Relaxed surfaces of Lu2O2Te (P-3m1)

Miller indices refer to the conventional cell with roughly a = 3.9 Å, c = 7.2 Å. A slab's termination, or an adsorbate's site, needn't be the most stable one. Unless it was free, the lattice is the bulk crystal's, which may come from another functional.

A (01-11) slab (10 Lu, 10 O and 5 Te atoms), relaxed in r2SCAN:
25
Lattice="3.818 0 0 -1.909 7.7991 0 0 0 28.9313" pbc="T T F"
O 1.909 4.407 7.912
Te 0 0.05 8.05
Lu 0 5.32 8.444
Lu 1.909 2.438 8.736
O 0 3.325 9.493
O 0 5.858 10.599
Lu 1.909 6.795 11.323
Te 1.909 1.368 11.494
Lu 0 3.854 11.599
O 1.909 4.799 12.322
O 1.909 7.234 13.598
Lu 1.909 0.357 14.387
Te 0 2.804 14.466
Lu 1.909 5.25 14.545
O 0 6.172 15.334
O 1.909 0.809 16.61
Lu 0 1.754 17.332
Te 1.909 4.24 17.438
Lu 0 6.611 17.608
O 1.909 7.549 18.332
O 0 2.282 19.439
Lu 1.909 3.169 20.196
Lu 0 0.287 20.487
Te 0 5.557 20.882
O 1.909 1.2 21.019

A (01-12) slab (24 Lu, 24 O and 12 Te atoms), relaxed in r2SCAN:
60
Lattice="7.6361 0 0 0 9.676 0 0 0 29.7226" pbc="T T F"
Te 0 9.237 7.35
O 0 5.936 8.173
O 3.818 6.35 8.17
Lu 1.793 7.116 8.412
Lu 5.843 7.116 8.412
Lu 3.818 4.666 9.588
Te 1.963 2.181 9.693
Te 5.673 2.181 9.693
Lu 0 4.486 9.666
O 1.9 5.66 10.051
O 5.736 5.66 10.051
O 1.989 8.444 10.221
O 5.647 8.444 10.221
Lu 0 9.592 10.463
Lu 3.818 9.614 10.724
Lu 1.911 6.9 11.836
Lu 5.725 6.9 11.836
O 0 8.012 12.133
O 3.818 8.017 12.261
Te 3.818 4.484 12.52
O 0 1.062 12.562
O 3.818 1.059 12.623
Te 0 4.5 12.584
Lu 1.891 2.178 13.055
Lu 5.745 2.178 13.055
Lu 0 9.156 14.091
Lu 3.818 9.153 14.183
O 1.899 0.594 14.581
O 5.737 0.594 14.581
Te 1.901 6.78 14.861
Te 5.735 6.78 14.861
O 1.899 3.289 15.142
O 5.737 3.289 15.142
Lu 3.818 4.406 15.539
Lu 0 4.403 15.632
Lu 1.891 1.705 16.667
Lu 5.745 1.705 16.667
O 3.818 2.824 17.1
Te 0 9.059 17.138
O 0 2.821 17.161
Te 3.818 9.075 17.202
O 3.818 5.542 17.462
O 0 5.547 17.59
Lu 1.911 6.659 17.887
Lu 5.725 6.659 17.887
Lu 3.818 3.945 18.999
Lu 0 3.967 19.26
O 1.989 5.115 19.501
O 5.647 5.115 19.501
O 1.9 7.899 19.671
O 5.736 7.899 19.671
Te 1.963 1.702 20.03
Te 5.673 1.702 20.03
Lu 3.818 8.893 20.134
Lu 0 9.073 20.057
Lu 1.793 6.443 21.31
Lu 5.843 6.443 21.31
O 0 7.623 21.549
O 3.818 7.209 21.552
Te 0 4.322 22.373
